Computed properties of Ga2S2ClI (Pmm2)

Ga2S2ClI was derived from Cr2Se2ClI (Pmm2; itself a constructed crystal) by replacing Se by S, then replacing Cr by Ga.

VASP relaxed the cell in rev-vdW-DF2, with PBE PAW potentials (S, Cl, Ga_d, I), a 500 eV cutoff, Gaussian smearing of 0.1 eV. That geometry also served for the hybrid HSE06 (VASP) and SCAN+rVV10 (VASP). A copy was also relaxed with r2SCAN+rVV10 (VASP).

Computing times, on virtual CPUs of a shared Intel Xeon server
Method | k-points | One run
rev-vdW-DF2 (VASP) | 10×8×5 | 2.1 min on 2 CPUs
r2SCAN+rVV10 (VASP) | 10×8×5 | 2.4 min on 16 CPUs
SCAN+rVV10 (VASP) | 10×8×5 | 6.2 min on 2 CPUs
r2SCANh (VASP) | 6×4×3 | 1.9 min on 16 CPUs
HSE06 (VASP) | 10×8×6 | 37 min on 16 CPUs
One run is the wall time to compute the 6-atom cell from scratch, at fixed geometry with those k-points, plus any analysis of its bands, orbitals and charges, which differs between methods. HSE06 (VASP) takes its exact exchange from every second k-point along each axis.

A machine-learned potential finds that this structure, once disturbed, distorts and gains at least 148 meV per atom. Spin-orbit coupling is left out of the properties listed below, though the crystal holds I. The formation energy's elemental references include the I2 molecule and the S8 molecule. SCAN+rVV10 is the meta-GGA SCAN with nonlocal correlation for dispersion forces. SCAN+rVV10 typically makes a semiconductor's gap 0.8 eV too narrow.

The crystal is orthorhombic (Pmm2). Its primitive cell in POSCAR format:
Ga2S2ClI
1.0
-3.6018 0 0
0 -5.046 0
0 0 7.8647
Cl Ga S I
1 2 2 1
Direct
0.5 0 0.793
0 0 0.0074
0.5 0.5 0.2453
0 0.5 0.0366
0.5 0 0.2129
0 0.5 0.5064

Band gap (eV): rev-vdW-DF2 gives 0.60, HSE06 gives 1.43, r2SCAN+rVV10 gives 0.95, SCAN+rVV10 gives 0.85
Formation energy (eV/atom): rev-vdW-DF2 gives −0.754, r2SCAN+rVV10 gives −0.829
Volume per atom (Å³): rev-vdW-DF2 gives 23.82, r2SCAN+rVV10 gives 23.52
Harmonic-mean electron mass (m_e): rev-vdW-DF2 gives 0.960, r2SCAN+rVV10 gives 0.902, SCAN+rVV10 gives 0.868

In rev-vdW-DF2 the gap is indirect; the valence edge is mainly I p; the conduction edge is mainly Ga s and S p.